Relaxed structures: I4/mcm Cr5B3(112) on Pmn21 TaIrTe4(001)

2 cells of Cr5B3(112) on 2 of TaIrTe4(001), with [1-10] along [100]; the film is strained by +0.7% and −0.1% in the plane and +0.1% along its normal. The learned potential PET-MAD placed the film on the substrate, for up to three pairs of terminations. DFT then relaxed up to 6 Å on each side of the interface, with the rest of the substrate held and the rest of the film rigid, and the same atoms of each slab alone.

The interface (48 B, 80 Cr, 8 Ir, 8 Ta and 32 Te atoms), relaxed in r2SCAN+rVV10:
176
Lattice="7.6343 0 0 0 12.5387 0 0 0 38.4" pbc="T T F"
Te 1.91 2.228 7.538
Te 5.727 2.228 7.538
Te 1.907 8.669 7.554
Te 5.724 8.669 7.554
Te 0.002 5.413 7.996
Te 3.819 5.413 7.996
Te 0.001 11.709 8.118
Te 3.818 11.709 8.118
Ta 0.003 2.85 9.423
Ta 3.82 2.85 9.423
Ir 3.815 9.336 9.375
Ir 7.632 9.336 9.375
Ir 1.91 0.409 9.524
Ir 5.727 0.409 9.524
Ta 1.914 6.895 9.524
Ta 5.731 6.895 9.524
Te 1.906 10.568 10.745
Te 5.723 10.568 10.745
Te 1.91 4.335 10.928
Te 5.727 4.335 10.928
Te 0.002 1.037 11.352
Te 3.819 1.037 11.352
Te 0.005 7.537 11.402
Te 3.822 7.537 11.402
Te 3.841 10.411 14.212
Te 0.029 3.677 14.283
Te 3.842 3.699 14.315
Te 0.025 10.157 14.403
Te 1.994 7.09 14.697
Te 5.685 7.093 14.694
Te 1.968 0.77 14.905
Te 5.722 0.769 14.905
Ir 1.944 3.168 16.141
Ir 5.747 3.169 16.133
Ta 0.017 5.611 16.069
Ta 3.842 5.567 16.172
Ta 2.154 9.547 16.182
Ta 5.532 9.549 16.18
Ir 0.029 12.051 16.231
Ir 3.845 12.068 16.323
Te 0.029 1.853 17.55
Te 0.027 8.12 17.554
Te 3.847 1.912 17.81
Te 3.847 8.059 17.933
Te 1.895 5.115 18.009
Te 5.782 5.107 18.016
Te 1.906 11.44 18.024
Te 5.785 11.44 18.024
Cr 1.898 9.095 19.517
Cr 5.802 9.097 19.518
Cr 1.926 2.744 19.569
Cr 5.774 2.743 19.563
Cr 0.035 1.531 20.181
Cr 0.035 7.829 20.187
B 0.033 3.639 20.329
B 0.034 9.924 20.335
Cr 1.362 5.266 20.445
Cr 6.341 5.27 20.447
Cr 1.366 11.554 20.427
Cr 6.336 11.554 20.427
Cr 3.851 8.461 20.912
Cr 3.852 2.188 20.966
B 2.984 4.118 20.963
B 4.722 4.116 20.965
B 2.005 7.249 21.05
B 2.981 10.386 20.953
B 4.722 10.385 20.954
B 2.01 0.982 21.09
B 5.695 0.982 21.091
B 5.699 7.25 21.051
Cr 3.852 6.046 21.36
Cr 3.852 12.31 21.376
B 0.036 4.63 21.871
B 0.035 10.913 21.86
Cr 1.357 2.946 21.975
Cr 6.348 2.946 21.979
Cr 1.359 9.22 21.96
Cr 6.345 9.22 21.959
Cr 0.035 0.566 22.235
Cr 0.036 6.826 22.221
Cr 1.958 5.232 22.641
Cr 5.747 5.234 22.639
Cr 1.96 11.503 22.636
Cr 5.745 11.503 22.636
Cr 3.853 3.715 22.966
Cr 3.852 9.986 22.959
Cr 2.543 7.6 23.241
Cr 5.162 7.601 23.243
Cr 2.541 1.329 23.254
Cr 5.164 1.328 23.255
B 3.853 5.887 23.43
B 3.853 12.152 23.436
Cr 0.036 4.484 24.005
Cr 0.035 10.752 23.995
B 0.942 0.169 24.133
B 6.763 0.17 24.133
B 1.957 3.303 24.122
B 5.749 3.303 24.122
B 0.942 6.442 24.129
B 6.764 6.442 24.129
B 1.956 9.57 24.115
B 5.749 9.57 24.115
Cr 0.036 2.128 24.265
Cr 0.036 8.398 24.26
B 3.852 0.729 24.84
B 3.852 6.998 24.84
Cr 2.546 5.298 25.011
Cr 5.162 5.297 25.01
Cr 2.546 11.568 25.011
Cr 5.162 11.567 25.01
Cr 3.852 2.865 25.226
Cr 3.852 9.134 25.226
Cr 1.944 1.351 25.636
Cr 5.762 1.353 25.637
Cr 1.944 7.62 25.636
Cr 5.762 7.622 25.637
Cr 0.035 6.111 26.048
Cr 0.035 12.38 26.048
Cr 1.345 3.677 26.262
Cr 6.36 3.675 26.262
Cr 1.345 9.946 26.262
Cr 6.36 9.945 26.262
B 0.036 1.973 26.419
B 0.036 8.243 26.419
Cr 3.853 0.563 26.999
Cr 3.853 6.832 26.999
B 2.948 2.526 27.136
B 4.755 2.526 27.136
B 2.948 8.795 27.136
B 4.755 8.795 27.136
B 1.949 5.647 27.181
B 5.757 5.647 27.179
B 1.949 11.917 27.181
B 5.757 11.916 27.179
Cr 3.852 4.477 27.285
Cr 3.852 10.746 27.285
B 0.036 3.073 27.834
B 0.036 9.342 27.834
Cr 1.342 1.366 27.988
Cr 6.365 1.366 27.988
Cr 1.342 7.635 27.988
Cr 6.365 7.635 27.988
Cr 0.035 5.195 28.235
Cr 0.035 11.464 28.235
Cr 1.938 3.68 28.68
Cr 5.768 3.679 28.679
Cr 1.938 9.949 28.68
Cr 5.768 9.949 28.679
Cr 3.852 2.098 29.049
Cr 3.852 8.367 29.049
B 3.853 4.337 29.395
Cr 2.479 6.013 29.425
Cr 5.225 6.013 29.425
B 3.853 10.606 29.395
Cr 2.479 12.282 29.425
Cr 5.225 12.283 29.425
Cr 0.036 2.9 29.928
Cr 0.036 9.169 29.928
Cr 0.036 0.52 30.005
Cr 0.036 6.789 30.005
B 1.893 1.78 30.086
B 5.81 1.782 30.083
B 1.893 8.049 30.086
B 5.81 8.051 30.083
B 0.892 4.828 30.238
B 6.81 4.829 30.234
B 0.892 11.098 30.238
B 6.81 11.098 30.234
Cr 3.853 1.226 30.936
Cr 2.575 3.632 30.857
Cr 5.129 3.63 30.858
B 3.852 5.293 30.856
Cr 3.853 7.495 30.936
Cr 2.575 9.901 30.857
Cr 5.129 9.9 30.858
B 3.852 11.562 30.856

The strained slab of I4/mcm Cr5B3(112) alone (48 B and 80 Cr atoms), relaxed in r2SCAN+rVV10:
128
Lattice="7.6343 0 0 0 12.5387 0 0 0 25.6" pbc="T T F"
Cr 2.014 2.696 7.185
Cr 5.746 2.696 7.185
Cr 2.014 8.965 7.185
Cr 5.746 8.965 7.185
B 0.063 3.61 7.603
B 0.063 9.88 7.603
Cr 0.063 1.433 7.692
Cr 0.063 7.702 7.692
Cr 1.382 5.28 7.818
Cr 6.379 5.28 7.818
Cr 1.382 11.549 7.818
Cr 6.379 11.549 7.818
B 3.019 4.145 8.335
B 4.742 4.146 8.335
B 3.019 10.415 8.335
B 4.742 10.415 8.335
B 2.053 0.946 8.506
B 5.708 0.946 8.506
Cr 3.88 2.183 8.512
B 2.053 7.215 8.506
B 5.708 7.215 8.506
Cr 3.88 8.452 8.512
Cr 3.88 6.056 8.743
Cr 3.88 12.325 8.743
B 0.063 4.624 9.238
B 0.063 10.894 9.238
Cr 1.388 2.944 9.367
Cr 6.372 2.944 9.367
Cr 1.388 9.214 9.367
Cr 6.372 9.214 9.367
Cr 0.063 0.576 9.661
Cr 0.063 6.846 9.661
Cr 1.97 5.257 10.007
Cr 5.791 5.257 10.006
Cr 1.97 11.527 10.007
Cr 5.791 11.527 10.007
Cr 3.88 3.759 10.397
Cr 3.88 10.028 10.397
Cr 2.569 1.332 10.693
Cr 5.191 1.332 10.694
Cr 2.569 7.601 10.693
Cr 5.191 7.601 10.694
B 3.881 5.889 10.836
B 3.881 12.158 10.836
Cr 0.063 4.485 11.401
Cr 0.063 10.754 11.401
B 1.981 3.311 11.534
B 5.779 3.31 11.534
B 1.981 9.58 11.534
B 5.779 9.58 11.534
B 0.969 0.165 11.551
B 6.791 0.165 11.552
B 0.969 6.434 11.551
B 6.791 6.435 11.552
Cr 0.063 2.13 11.691
Cr 0.063 8.399 11.691
B 3.88 0.73 12.258
B 3.88 6.999 12.258
Cr 2.573 5.299 12.429
Cr 5.189 5.298 12.428
Cr 2.573 11.568 12.429
Cr 5.189 11.567 12.428
Cr 3.879 2.865 12.644
Cr 3.879 9.135 12.644
Cr 1.972 1.352 13.055
Cr 5.789 1.353 13.056
Cr 1.972 7.621 13.055
Cr 5.789 7.623 13.056
Cr 0.063 6.112 13.466
Cr 0.063 12.381 13.466
Cr 1.372 3.678 13.681
Cr 6.388 3.676 13.681
Cr 1.372 9.947 13.681
Cr 6.388 9.945 13.681
B 0.063 1.974 13.837
B 0.063 8.243 13.837
Cr 3.88 0.563 14.417
Cr 3.88 6.833 14.417
B 2.975 2.526 14.554
B 4.783 2.527 14.554
B 1.976 5.648 14.6
B 5.784 5.647 14.598
B 2.975 8.796 14.554
B 4.783 8.796 14.554
B 1.976 11.917 14.6
B 5.784 11.917 14.598
Cr 3.88 4.477 14.704
Cr 3.88 10.747 14.704
B 0.063 3.073 15.252
B 0.063 9.343 15.252
Cr 1.369 1.367 15.406
Cr 6.393 1.367 15.407
Cr 1.369 7.636 15.406
Cr 6.393 7.636 15.407
Cr 0.062 5.196 15.654
Cr 0.062 11.465 15.654
Cr 1.966 3.68 16.098
Cr 5.795 3.68 16.097
Cr 1.966 9.95 16.098
Cr 5.795 9.949 16.097
Cr 3.879 2.099 16.468
Cr 3.879 8.368 16.468
B 3.881 4.337 16.813
Cr 2.506 6.013 16.843
Cr 5.253 6.014 16.844
B 3.881 10.607 16.813
Cr 2.506 12.283 16.843
Cr 5.253 12.283 16.844
Cr 0.063 2.901 17.347
Cr 0.063 9.17 17.347
Cr 0.063 0.52 17.423
Cr 0.063 6.79 17.423
B 1.92 1.781 17.504
B 5.838 1.782 17.502
B 1.92 8.05 17.504
B 5.838 8.052 17.502
B 0.919 4.829 17.656
B 6.837 4.83 17.653
B 0.919 11.098 17.656
B 6.837 11.099 17.653
Cr 2.602 3.632 18.276
Cr 5.157 3.631 18.276
B 3.88 5.294 18.274
Cr 2.602 9.902 18.276
Cr 5.157 9.9 18.276
B 3.88 11.563 18.274
Cr 3.881 1.226 18.354
Cr 3.881 7.495 18.354

The interface (48 B, 80 Cr, 8 Ir, 8 Ta and 32 Te atoms), relaxed in r2SCAN+rVV10:
176
Lattice="7.6343 0 0 0 12.5387 0 0 0 38.4" pbc="T T F"
Te 1.91 2.228 7.655
Te 5.727 2.228 7.655
Te 1.907 8.669 7.672
Te 5.724 8.669 7.672
Te 0.002 5.413 8.114
Te 3.819 5.413 8.114
Te 0.001 11.709 8.236
Te 3.818 11.709 8.236
Ta 0.003 2.85 9.54
Ta 3.82 2.85 9.54
Ir 3.815 9.336 9.493
Ir 7.632 9.336 9.493
Ir 1.91 0.409 9.641
Ir 5.727 0.409 9.641
Ta 1.914 6.895 9.642
Ta 5.731 6.895 9.642
Te 1.906 10.568 10.862
Te 5.723 10.568 10.862
Te 1.91 4.335 11.045
Te 5.727 4.335 11.045
Te 0.002 1.037 11.469
Te 3.819 1.037 11.469
Te 0.005 7.537 11.519
Te 3.822 7.537 11.519
Te 0.051 10.275 14.191
Te 7.514 3.602 14.343
Te 3.886 3.69 14.286
Te 3.919 10.063 14.478
Te 1.957 6.951 14.725
Te 5.848 6.801 14.883
Te 1.79 0.643 14.955
Te 5.691 0.608 14.99
Ir 1.914 3.161 15.92
Ir 5.657 3.011 16.204
Ta 6.108 9.349 16.191
Ta 1.711 9.481 16.177
Ta 0.297 5.415 16.268
Ta 3.691 5.392 16.348
Ir 3.725 11.934 16.319
Ir 7.564 11.882 16.363
Te 3.634 1.839 17.39
Te 3.877 8.092 17.356
Te 7.345 1.604 18.016
Te 0.196 7.918 17.99
Te 5.829 4.876 18.184
Te 5.711 11.104 18.22
Te 1.885 11.249 18.245
Te 1.796 4.679 18.371
B 3.835 7.211 19.521
B 3.896 0.915 19.632
Cr 5.109 2.655 19.647
Cr 2.583 8.964 19.62
Cr 5.043 8.954 19.703
Cr 2.73 2.627 19.769
Cr 3.869 5.111 19.877
Cr 3.854 11.361 19.967
Cr 5.826 0.411 20.148
Cr 1.96 0.442 20.261
Cr 1.922 6.722 20.264
Cr 5.76 6.739 20.286
Cr 0.066 1.857 20.66
Cr 0.03 8.125 20.669
Cr 1.374 4.302 20.95
Cr 6.332 4.303 20.911
B 0.03 5.977 20.929
Cr 1.393 10.582 20.934
Cr 6.348 10.582 20.922
B 0.057 12.255 20.936
Cr 3.842 7.414 21.635
Cr 3.9 1.133 21.684
B 5.784 2.317 21.715
B 2.956 5.479 21.737
B 4.763 5.481 21.743
B 1.946 8.596 21.713
B 5.767 8.597 21.729
B 1.961 2.312 21.76
B 2.962 11.759 21.781
B 4.787 11.757 21.755
Cr 3.868 3.521 21.894
Cr 3.865 9.785 21.907
B 0.035 4.918 22.44
B 0.046 11.191 22.445
Cr 1.347 0.351 22.609
Cr 6.386 0.354 22.588
Cr 1.343 6.621 22.587
Cr 6.368 6.623 22.599
Cr 0.048 2.759 22.845
Cr 0.04 9.03 22.844
Cr 1.951 4.311 23.265
Cr 5.773 4.301 23.252
Cr 1.948 10.566 23.256
Cr 5.778 10.571 23.257
Cr 3.861 5.806 23.658
Cr 3.871 12.065 23.677
Cr 2.553 1.974 23.891
Cr 5.174 1.973 23.878
Cr 2.556 8.241 23.876
Cr 5.17 8.239 23.881
B 3.864 3.673 24.049
B 3.864 9.939 24.05
Cr 0.046 5.061 24.605
Cr 0.043 11.336 24.604
B 0.946 3.115 24.759
B 6.781 3.112 24.759
B 1.954 6.249 24.759
B 5.772 6.249 24.76
B 0.946 9.384 24.759
B 6.781 9.382 24.759
B 1.954 12.518 24.759
B 5.772 12.518 24.76
Cr 0.046 1.163 24.91
Cr 0.046 7.433 24.91
B 3.863 2.557 25.472
B 3.863 8.827 25.472
Cr 2.557 4.257 25.643
Cr 5.173 4.258 25.642
Cr 2.557 10.527 25.643
Cr 5.173 10.528 25.642
Cr 3.862 0.422 25.858
Cr 3.862 6.691 25.858
Cr 1.963 1.938 26.248
Cr 5.764 1.939 26.249
Cr 1.963 8.207 26.248
Cr 5.764 8.208 26.249
Cr 0.047 3.479 26.659
Cr 0.047 9.749 26.659
Cr 1.38 5.884 26.908
Cr 6.347 5.886 26.91
Cr 1.38 12.153 26.908
Cr 6.347 12.155 26.91
B 0.046 1.305 27.016
B 0.046 7.575 27.016
Cr 3.863 2.745 27.631
Cr 3.863 9.014 27.631
B 2.964 0.769 27.798
B 4.762 0.769 27.799
B 1.966 3.928 27.782
B 5.761 3.928 27.78
B 2.964 7.038 27.798
B 4.762 7.038 27.799
B 1.966 10.198 27.782
B 5.761 10.197 27.78
Cr 3.864 5.087 27.906
Cr 3.864 11.356 27.906
B 0.047 0.209 28.442
B 0.047 6.478 28.442
Cr 1.333 1.964 28.542
Cr 6.394 1.965 28.543
Cr 1.333 8.233 28.542
Cr 6.394 8.234 28.543
Cr 0.046 4.352 28.797
Cr 0.046 10.621 28.797
Cr 1.988 5.921 29.451
Cr 5.74 5.921 29.454
Cr 1.988 12.19 29.451
Cr 5.74 12.19 29.454
Cr 3.865 1.232 29.702
Cr 3.865 7.502 29.702
Cr 2.526 3.585 29.926
Cr 5.204 3.585 29.926
Cr 2.526 9.854 29.926
Cr 5.204 9.854 29.926
B 3.863 5.226 30.057
B 3.863 11.496 30.057
Cr 0.047 0.393 30.491
B 1.859 1.59 30.536
B 5.871 1.59 30.537
Cr 0.047 6.662 30.491
B 1.859 7.86 30.536
B 5.871 7.86 30.537
Cr 0.049 2.775 30.668
Cr 0.049 9.044 30.668
B 0.887 4.685 30.778
B 6.844 4.686 30.778
B 0.887 10.955 30.778
B 6.844 10.955 30.778

The strained slab of I4/mcm Cr5B3(112) alone (48 B and 80 Cr atoms), relaxed in r2SCAN+rVV10:
128
Lattice="7.6343 0 0 0 12.5387 0 0 0 25.6" pbc="T T F"
B 3.861 0.957 7.097
B 3.861 7.226 7.097
Cr 2.712 2.76 7.486
Cr 5.008 2.761 7.486
Cr 2.712 9.03 7.486
Cr 5.008 9.03 7.486
Cr 3.86 5.07 7.585
Cr 3.86 11.339 7.585
Cr 1.975 0.49 7.966
Cr 5.746 0.49 7.966
Cr 1.975 6.76 7.966
Cr 5.746 6.76 7.966
Cr 0.043 1.922 8.389
Cr 0.043 8.192 8.389
B 0.043 6.004 8.494
B 0.043 12.273 8.494
Cr 1.375 4.321 8.611
Cr 6.346 4.321 8.611
Cr 1.375 10.59 8.611
Cr 6.346 10.59 8.611
Cr 3.86 1.156 9.313
Cr 3.86 7.426 9.313
B 2.956 5.496 9.416
B 4.765 5.496 9.416
B 2.956 11.765 9.416
B 4.765 11.765 9.416
B 1.961 2.351 9.452
B 5.76 2.351 9.452
B 1.961 8.62 9.452
B 5.76 8.62 9.452
Cr 3.86 3.545 9.62
Cr 3.86 9.814 9.62
B 0.043 4.944 10.121
B 0.043 11.214 10.121
Cr 1.336 0.37 10.286
Cr 6.385 0.37 10.286
Cr 1.336 6.639 10.286
Cr 6.385 6.639 10.286
Cr 0.043 2.784 10.536
Cr 0.043 9.053 10.535
Cr 1.952 4.343 10.955
Cr 5.769 4.343 10.955
Cr 1.952 10.613 10.955
Cr 5.769 10.613 10.955
Cr 3.86 5.838 11.346
Cr 3.86 12.108 11.346
Cr 2.551 1.994 11.572
Cr 5.169 1.994 11.572
Cr 2.551 8.264 11.572
Cr 5.169 8.263 11.572
B 3.861 3.697 11.748
B 3.861 9.966 11.748
Cr 0.043 5.086 12.303
Cr 0.043 11.355 12.303
B 1.951 0.007 12.451
B 5.769 0.006 12.453
B 0.943 3.142 12.452
B 6.778 3.14 12.451
B 1.951 6.276 12.451
B 5.769 6.276 12.453
B 0.943 9.412 12.452
B 6.778 9.409 12.451
Cr 0.043 1.19 12.603
Cr 0.043 7.46 12.603
B 3.86 2.584 13.165
B 3.86 8.854 13.165
Cr 2.554 4.285 13.335
Cr 5.169 4.285 13.334
Cr 2.554 10.554 13.335
Cr 5.169 10.555 13.334
Cr 3.859 0.449 13.55
Cr 3.859 6.718 13.55
Cr 1.96 1.965 13.94
Cr 5.761 1.966 13.941
Cr 1.96 8.235 13.94
Cr 5.761 8.235 13.941
Cr 0.044 3.507 14.351
Cr 0.044 9.776 14.351
Cr 1.377 5.911 14.601
Cr 6.343 5.913 14.602
Cr 1.377 12.181 14.601
Cr 6.343 12.182 14.602
B 0.043 1.333 14.709
B 0.043 7.602 14.709
Cr 3.86 2.772 15.323
Cr 3.86 9.041 15.323
B 2.961 0.796 15.49
B 4.759 0.796 15.491
B 1.963 3.956 15.474
B 5.758 3.955 15.472
B 2.961 7.066 15.49
B 4.759 7.065 15.491
B 1.963 10.225 15.474
B 5.758 10.225 15.472
Cr 3.861 5.114 15.599
Cr 3.861 11.384 15.599
B 0.044 0.236 16.135
B 0.044 6.505 16.135
Cr 1.33 1.991 16.234
Cr 6.391 1.992 16.235
Cr 1.33 8.26 16.234
Cr 6.391 8.262 16.235
Cr 0.043 4.379 16.489
Cr 0.043 10.648 16.489
Cr 1.985 5.948 17.143
Cr 5.737 5.948 17.146
Cr 1.985 12.217 17.143
Cr 5.737 12.217 17.146
Cr 3.862 1.259 17.395
Cr 3.862 7.529 17.395
Cr 2.522 3.612 17.618
Cr 5.2 3.612 17.618
Cr 2.522 9.882 17.618
Cr 5.2 9.882 17.618
B 3.86 5.253 17.749
B 3.86 11.523 17.749
Cr 0.044 0.42 18.183
B 1.856 1.617 18.229
B 5.868 1.617 18.229
Cr 0.044 6.69 18.183
B 1.856 7.887 18.229
B 5.868 7.887 18.229
Cr 0.046 2.802 18.36
Cr 0.046 9.072 18.36
B 0.884 4.713 18.47
B 6.841 4.713 18.47
B 0.884 10.982 18.47
B 6.841 10.982 18.47

The interface (48 B, 80 Cr, 8 Ir, 8 Ta and 32 Te atoms), relaxed in r2SCAN+rVV10:
176
Lattice="7.6343 0 0 0 12.5387 0 0 0 38.4" pbc="T T F"
Te 1.91 2.228 7.402
Te 5.727 2.228 7.402
Te 1.907 8.669 7.418
Te 5.724 8.669 7.418
Te 0.002 5.413 7.86
Te 3.819 5.413 7.86
Te 0.001 11.709 7.982
Te 3.818 11.709 7.982
Ir 3.815 9.336 9.239
Ir 7.632 9.336 9.239
Ta 0.003 2.85 9.287
Ta 3.82 2.85 9.287
Ir 1.91 0.409 9.387
Ir 5.727 0.409 9.387
Ta 1.914 6.895 9.388
Ta 5.731 6.895 9.388
Te 1.906 10.568 10.608
Te 5.723 10.568 10.608
Te 1.91 4.335 10.792
Te 5.727 4.335 10.792
Te 0.002 1.037 11.216
Te 3.819 1.037 11.216
Te 0.005 7.537 11.266
Te 3.822 7.537 11.266
Te 3.821 10.188 13.993
Te 0.008 3.596 14.266
Te 3.826 3.617 14.282
Te 1.833 6.835 14.468
Te 5.809 6.831 14.467
Te 0.002 10.112 14.489
Te 1.86 0.612 14.833
Te 5.795 0.609 14.834
Ta 3.819 5.69 15.958
Ta 2.279 9.192 16.011
Ta 5.358 9.182 16.009
Ir 1.917 3.006 16.097
Ir 5.736 3.003 16.098
Ir 3.827 11.897 16.085
Ta 0.009 5.435 16.197
Ir 0.013 12.061 16.402
Te 3.826 1.704 17.448
Te 0.004 8.011 17.361
Te 0.011 1.843 17.48
Te 3.82 7.947 17.898
Te 2.041 11.109 17.934
Te 5.615 11.106 17.928
Te 2.087 4.922 17.977
Te 5.562 4.919 17.974
Cr 0.007 5.643 19.689
Cr 0.007 11.932 19.684
B 0.848 3.708 19.831
B 6.801 3.707 19.831
B 0.847 9.977 19.788
B 6.802 9.977 19.787
B 1.837 0.617 20.036
B 5.813 0.617 20.035
Cr 0.008 1.78 20.039
B 1.816 6.856 20.033
B 5.833 6.856 20.034
Cr 0.007 8.046 20.027
B 3.825 3.158 20.482
B 3.825 9.472 20.459
Cr 2.488 11.114 20.541
Cr 5.162 11.115 20.539
Cr 2.503 4.808 20.564
Cr 5.147 4.808 20.562
Cr 3.824 7.294 20.766
Cr 3.825 0.989 20.855
Cr 1.929 8.798 21.136
Cr 5.72 8.798 21.135
Cr 1.938 2.522 21.156
Cr 5.711 2.522 21.155
Cr 0.008 4.074 21.735
Cr 0.008 10.355 21.707
Cr 1.287 0.217 21.975
Cr 6.363 0.217 21.975
Cr 1.293 6.482 21.966
Cr 6.357 6.482 21.966
B 0.008 1.943 22.118
B 0.007 8.214 22.104
Cr 3.825 3.325 22.629
Cr 3.825 9.602 22.607
B 2.925 1.38 22.749
B 4.725 1.38 22.749
B 1.935 4.507 22.745
B 5.714 4.507 22.745
B 2.928 7.651 22.725
B 4.721 7.651 22.725
B 1.931 10.778 22.734
B 5.718 10.778 22.733
Cr 3.825 5.701 22.867
Cr 3.825 11.963 22.879
B 0.008 0.844 23.524
B 0.008 7.114 23.513
Cr 1.335 2.543 23.627
Cr 6.314 2.543 23.627
Cr 1.341 8.811 23.611
Cr 6.308 8.811 23.612
Cr 0.007 4.957 23.886
Cr 0.007 11.225 23.881
Cr 1.925 0.204 24.294
Cr 5.725 0.204 24.294
Cr 1.927 6.482 24.292
Cr 5.724 6.482 24.293
Cr 3.824 1.721 24.682
Cr 3.824 7.991 24.682
Cr 2.515 4.157 24.896
Cr 5.134 4.155 24.896
Cr 2.515 10.426 24.896
Cr 5.134 10.425 24.896
B 3.826 5.853 25.067
B 3.826 12.122 25.067
Cr 0.008 0.98 25.629
Cr 0.008 7.25 25.629
B 1.915 2.165 25.78
B 5.733 2.165 25.781
B 0.907 5.301 25.78
B 6.742 5.298 25.78
B 1.915 8.434 25.78
B 5.733 8.434 25.781
B 0.907 11.57 25.78
B 6.742 11.567 25.78
Cr 0.007 3.349 25.931
Cr 0.007 9.618 25.931
B 3.825 4.75 26.47
B 3.825 11.019 26.47
Cr 2.516 0.186 26.648
Cr 5.136 0.186 26.649
Cr 2.516 6.456 26.648
Cr 5.136 6.456 26.649
Cr 3.824 2.619 26.863
Cr 3.824 8.889 26.863
Cr 1.909 4.133 27.281
Cr 5.74 4.133 27.283
Cr 1.909 10.402 27.281
Cr 5.74 10.403 27.283
Cr 0.007 5.681 27.706
Cr 0.007 11.95 27.706
Cr 1.295 1.806 27.933
Cr 6.352 1.807 27.933
Cr 1.295 8.075 27.933
Cr 6.352 8.077 27.933
B 0.007 3.504 28.097
B 0.007 9.773 28.097
Cr 3.824 4.913 28.579
Cr 3.824 11.182 28.579
B 2.92 2.969 28.77
B 4.728 2.969 28.771
B 1.926 6.093 28.756
B 5.722 6.095 28.758
B 2.92 9.238 28.77
B 4.728 9.238 28.771
B 1.926 12.362 28.756
B 5.722 12.365 28.758
Cr 3.825 1.039 28.914
Cr 3.825 7.309 28.914
Cr 1.355 4.135 29.616
Cr 6.295 4.135 29.616
Cr 1.355 10.405 29.616
Cr 6.295 10.404 29.616
B 0.006 2.449 29.659
B 0.006 8.718 29.659
Cr 0.007 0.248 29.835
Cr 0.007 6.517 29.835
Cr 1.95 1.671 30.232
Cr 5.698 1.669 30.234
Cr 1.95 7.94 30.232
Cr 5.698 7.938 30.234
Cr 3.821 3.381 30.599
Cr 3.821 9.65 30.599
Cr 2.68 5.703 30.735
Cr 4.968 5.708 30.736
Cr 2.68 11.973 30.735
Cr 4.968 11.977 30.736
B 3.823 1.243 31.097
B 3.823 7.512 31.097

The strained slab of I4/mcm Cr5B3(112) alone (48 B and 80 Cr atoms), relaxed in r2SCAN+rVV10:
128
Lattice="7.6343 0 0 0 12.5387 0 0 0 25.6" pbc="T T F"
B 0.879 3.819 7.091
B 6.817 3.819 7.091
B 0.879 10.088 7.091
B 6.817 10.088 7.091
B 1.855 0.651 7.346
B 5.841 0.651 7.346
Cr 0.031 5.731 7.263
B 1.855 6.92 7.346
B 5.841 6.92 7.346
Cr 0.031 12 7.263
Cr 0.031 1.861 7.435
Cr 0.031 8.13 7.435
B 3.848 3.282 7.819
B 3.848 9.552 7.819
Cr 2.514 4.932 8.001
Cr 5.182 4.932 8.001
Cr 2.514 11.202 8.001
Cr 5.182 11.202 8.001
Cr 3.848 1.034 8.221
Cr 3.848 7.303 8.221
Cr 1.967 2.59 8.44
Cr 5.729 2.59 8.44
Cr 1.967 8.86 8.44
Cr 5.729 8.86 8.44
Cr 0.031 4.173 9.071
Cr 0.031 10.442 9.071
Cr 1.318 0.303 9.347
Cr 6.378 0.303 9.347
Cr 1.318 6.573 9.347
Cr 6.378 6.572 9.347
B 0.031 2.043 9.46
B 0.031 8.312 9.46
Cr 3.848 3.431 9.989
Cr 3.848 9.701 9.989
B 2.948 1.485 10.102
B 4.748 1.485 10.102
B 1.95 4.594 10.129
B 5.745 4.594 10.129
B 2.948 7.754 10.102
B 4.748 7.754 10.102
B 1.95 10.863 10.129
B 5.745 10.863 10.129
Cr 3.848 5.79 10.264
Cr 3.848 12.059 10.264
B 0.031 0.937 10.881
B 0.031 7.206 10.881
Cr 1.361 2.628 10.983
Cr 6.334 2.628 10.984
Cr 1.361 8.898 10.983
Cr 6.334 8.897 10.984
Cr 0.03 5.042 11.257
Cr 0.03 11.311 11.257
Cr 1.949 0.29 11.645
Cr 5.747 0.29 11.645
Cr 1.949 6.56 11.645
Cr 5.747 6.56 11.645
Cr 3.848 1.81 12.051
Cr 3.848 8.079 12.051
Cr 2.538 4.245 12.266
Cr 5.157 4.244 12.266
Cr 2.538 10.515 12.266
Cr 5.157 10.513 12.266
B 3.849 5.942 12.436
B 3.849 12.211 12.436
Cr 0.031 1.069 12.999
Cr 0.031 7.338 12.999
B 1.938 2.254 13.149
B 0.93 5.389 13.15
B 6.765 5.387 13.149
B 1.938 8.523 13.149
B 0.93 11.659 13.15
B 6.765 11.656 13.149
B 5.756 2.254 13.15
B 5.756 8.523 13.15
Cr 0.03 3.438 13.3
Cr 0.03 9.707 13.3
B 3.848 4.839 13.839
B 3.848 11.108 13.839
Cr 2.539 0.275 14.018
Cr 5.159 0.275 14.019
Cr 2.539 6.544 14.018
Cr 5.159 6.544 14.019
Cr 3.847 2.708 14.232
Cr 3.847 8.977 14.232
Cr 1.932 4.222 14.65
Cr 5.763 4.222 14.653
Cr 1.932 10.491 14.65
Cr 5.763 10.491 14.653
Cr 0.03 5.769 15.076
Cr 0.03 12.039 15.076
Cr 1.318 1.895 15.302
Cr 6.375 1.896 15.302
Cr 1.318 8.164 15.302
Cr 6.375 8.165 15.302
B 0.03 3.593 15.466
B 0.03 9.862 15.466
Cr 3.847 5.002 15.948
Cr 3.847 11.271 15.948
B 2.943 3.058 16.139
B 4.751 3.057 16.141
B 1.949 6.182 16.125
B 5.745 6.184 16.128
B 2.943 9.327 16.139
B 4.751 9.327 16.141
B 1.949 12.451 16.125
B 5.745 12.453 16.128
Cr 3.848 1.128 16.284
Cr 3.848 7.397 16.284
B 0.029 2.537 17.028
Cr 1.378 4.224 16.986
Cr 6.318 4.224 16.986
B 0.029 8.807 17.028
Cr 1.378 10.493 16.986
Cr 6.318 10.493 16.986
Cr 0.03 0.336 17.204
Cr 0.03 6.606 17.204
Cr 1.973 1.759 17.602
Cr 5.721 1.758 17.604
Cr 1.973 8.029 17.602
Cr 5.721 8.027 17.604
Cr 3.844 3.469 17.969
Cr 3.844 9.739 17.969
Cr 2.703 5.792 18.104
Cr 4.991 5.797 18.105
Cr 2.703 12.062 18.104
Cr 4.991 12.066 18.105
B 3.846 1.332 18.467
B 3.846 7.601 18.467
